Relaxed surfaces of CeTeO5 (C2/c)

Miller indices refer to the conventional cell with roughly a = 8.9 Å, b = 6.6 Å, c = 7.7 Å, beta = 115.5°. A slab's termination, or an adsorbate's site, needn't be the most stable one. Unless it was free, the lattice is the bulk crystal's, which may come from another functional.

A (11-2) slab (8 Ce, 40 O and 8 Te atoms), relaxed in r2SCAN:
56
Lattice="5.5008 0 0 0.6332 10.9799 0 0 0 28.2127" pbc="T T F"
O 5.54 5.74 7.883
O 3.501 8.055 8.093
O 5.441 2.517 8.578
O 3.022 0.024 8.731
O 2.796 2.681 8.783
Ce 1.402 4.322 9.024
O 3.057 5.623 9.097
Te 4.556 6.814 9.077
O 0.494 8.13 9.14
Te 4.118 1.435 9.254
Ce 2.164 9.35 9.275
O 5.428 0.16 9.908
O 5.469 5.779 10.432
O 3.619 7.882 10.558
O 3.879 1.756 11.125
O 1.8 3.894 11.298
O 1.965 9.483 11.633
Ce 5.35 0.16 12.337
O 1.483 1.509 12.378
Te 3.221 8.256 12.427
O 4.488 9.657 12.403
Te 2.84 2.807 12.492
O 4.234 4.051 12.509
O 1.92 6.908 12.507
Ce 0.414 5.39 12.581
O 4.488 7.069 13.208
O 3.852 1.668 13.648
O 1.869 3.775 13.881
O 2.855 8.685 14.332
O 0.872 10.792 14.564
O 5.737 5.391 15.004
Ce 4.309 7.07 15.631
O 2.804 5.552 15.706
O 0.49 8.409 15.704
Te 1.884 9.653 15.721
O 0.236 2.803 15.809
Te 1.503 4.204 15.786
O 3.241 10.951 15.835
Ce 4.242 1.32 15.876
O 2.759 2.977 16.579
O 2.924 8.566 16.915
O 0.845 10.704 17.088
O 1.105 4.578 17.655
O 4.756 6.681 17.78
O 4.163 1.32 18.304
Ce 2.56 3.11 18.938
Te 5.474 0.045 18.959
O 4.23 4.33 19.073
Te 5.668 5.646 19.136
O 1.667 6.837 19.116
Ce 3.322 8.137 19.189
O 1.928 9.779 19.43
O 1.068 1.456 19.481
O 4.783 9.943 19.635
O 1.223 4.405 20.12
O 4.685 6.72 20.33

A (110) slab (6 Ce, 30 O and 6 Te atoms), relaxed in r2SCAN with the first 18 atoms held:
42
Lattice="5.5008 0 0 -2.6378 7.1417 0 0 0 30.5706" pbc="T T F"
O 1.889 6.507 12.43
O 2.914 3.377 12.531
O -0.025 4.072 12.672
O 1.425 0.549 12.844
O 4.537 1.673 13.548
Te 0 0 13.946
Te -1.319 3.571 13.946
O -1.674 5.469 14.344
O 1.438 6.592 15.048
O 2.888 3.07 15.22
O -0.051 3.765 15.362
O 0.974 0.634 15.462
Ce -0.186 6.018 16.29
Ce 1.413 2.551 16.656
O 2.892 0.793 17.484
O 1.278 4.805 17.585
O -1.661 5.499 17.726
O -0.21 1.977 17.899
O -0.593 5.174 7.287
O 1.055 0.314 8.464
Te 0.33 2.092 8.909
Te -1.039 5.672 8.937
O 2.82 5.189 9.646
O -0.197 4.027 9.7
O 4.524 1.431 10.055
O 1.65 2.358 10.261
O -0.009 6.391 10.375
Ce 1.419 4.587 11.224
Ce 3.051 1.125 11.6
O 2.897 3.099 18.565
Te 3.856 1.426 18.995
Te 2.555 4.998 18.997
O 2.175 6.89 19.464
O 2.377 0.91 20.071
O 1.282 4.445 20.279
O -1.683 5.115 20.404
O 4.712 2.076 20.547
Ce 0.913 0.39 21.449
Ce -0.186 3.977 21.676
O 0.017 6.239 22.325
O 0.852 2.215 22.482
O -1.156 5.778 22.997

A (010) slab (8 Ce, 40 O and 8 Te atoms), relaxed in r2SCAN:
56
Lattice="7.6133 0 0 -3.8015 7.9989 0 0 0 28.1003" pbc="T T F"
O 3.714 0.05 7.86
O -3.709 7.949 7.86
O 5.911 2.378 8.536
O 1.707 5.621 8.536
Ce 5.71 0 8.67
O 1.73 2.333 8.687
O -1.725 5.666 8.687
Ce 1.903 0 8.889
O 3.809 3.999 9
Te 1.923 4.012 9.352
Te 5.695 3.987 9.352
O 0.003 3.999 9.926
O 4.164 0.171 10.407
O 3.455 7.828 10.407
O 5.465 3.944 11.197
O 2.153 4.054 11.197
O 1.903 0 11.677
Te 3.797 0.02 12.242
O -0.015 1.872 12.182
O 0.02 6.127 12.182
Te -3.792 7.979 12.242
Ce 0.003 3.999 12.353
O 3.764 1.91 12.482
O 3.854 6.089 12.482
O 5.71 0 12.818
Ce 3.809 3.999 12.858
O 1.639 3.912 13.943
O -1.634 4.087 13.943
O 0.267 0.087 14.158
O -0.262 7.912 14.158
Ce 5.71 0 15.242
O 3.809 3.999 15.283
O 5.755 2.089 15.618
O 1.863 5.91 15.618
Ce 1.903 0 15.747
O 1.921 2.128 15.918
Te -1.891 3.98 15.858
Te 1.896 4.019 15.858
O -1.916 5.871 15.918
O 0.003 3.999 16.423
O 4.054 0.055 16.903
O 3.564 7.944 16.903
O 5.356 3.828 17.694
O 2.263 4.171 17.694
O 1.903 0 18.175
Te 3.824 0.012 18.748
Te 3.794 7.986 18.748
O 5.71 0 19.1
Ce 0.003 3.999 19.211
O 0.176 1.667 19.413
Ce 3.809 3.999 19.43
O -0.171 6.332 19.413
O 3.608 1.622 19.564
O 4.011 6.377 19.564
O -1.809 3.949 20.24
O 1.814 4.05 20.24

A (10-2) slab (12 Ce, 60 O and 12 Te atoms), relaxed in r2SCAN:
84
Lattice="6.5211 0 0 0 15.9978 0 0 0 25.6119" pbc="T T F"
O 0.06 1.843 7.667
O 0.092 6.15 7.661
O 6.461 9.842 7.667
O 6.429 14.149 7.661
O 4.572 0.062 7.857
O 1.949 8.061 7.857
O 2.549 3.988 8.071
O 3.973 11.987 8.071
Te 6.401 0.001 8.161
Ce 0.378 3.997 8.181
Te 0.12 8 8.161
Ce 6.143 11.996 8.181
O 4.819 7.927 8.462
O 1.702 15.926 8.462
O 5.151 4.077 9.574
O 1.37 12.076 9.574
Ce 3.396 0 9.84
Ce 3.125 7.999 9.84
O 3.359 2.132 9.938
Te 3.223 3.996 9.866
O 3.162 10.131 9.938
Te 3.299 11.995 9.866
O 5.923 0.018 10.007
O 3.11 5.862 9.966
O 0.598 8.017 10.007
O 3.412 13.861 9.966
O 1.299 3.89 10.255
O 5.222 11.889 10.255
O 1.83 0.083 11.605
O 4.692 8.082 11.605
O 3.749 4.015 11.8
O 6.433 6.114 11.823
O 2.772 12.014 11.8
O 0.088 14.113 11.823
O 6.355 1.87 11.917
Ce 6.229 3.993 11.915
Te 0.054 7.989 11.922
O 0.166 9.869 11.917
Ce 0.292 11.992 11.915
Te 6.467 15.988 11.922
O 1.94 7.901 12.14
O 4.581 15.9 12.14
O 1.32 4.081 13.472
O 5.201 12.08 13.472
O 3.094 2.114 13.695
Te 3.207 3.993 13.69
Ce 3.553 7.99 13.697
O 3.427 10.113 13.695
Te 3.314 11.992 13.69
Ce 2.968 15.989 13.697
O 3.349 5.869 13.789
O 6.033 7.967 13.812
O 3.173 13.868 13.789
O 0.488 15.966 13.812
O 5.09 3.901 14.007
O 1.431 11.9 14.007
O 4.56 0.093 15.356
O 1.961 8.092 15.356
O 2.662 3.965 15.605
O 0.151 6.121 15.646
O 3.859 11.964 15.605
O 6.37 14.119 15.646
O 0.099 1.852 15.674
Te 0.038 7.987 15.746
O 6.422 9.851 15.674
Te 6.483 15.986 15.746
Ce 0.136 3.984 15.772
Ce 6.385 11.983 15.772
O 4.63 7.906 16.038
O 1.891 15.905 16.038
O 4.963 4.056 17.15
O 1.558 12.055 17.15
Ce 2.882 7.986 17.431
Ce 3.639 15.985 17.431
Te 3.141 3.982 17.451
O 0.712 7.994 17.54
Te 3.38 11.981 17.451
O 5.809 15.993 17.54
O 1.311 3.921 17.755
O 5.21 11.92 17.755
O 3.32 2.14 17.945
O 3.201 10.139 17.945
O 3.168 5.832 17.95
O 3.353 13.831 17.95
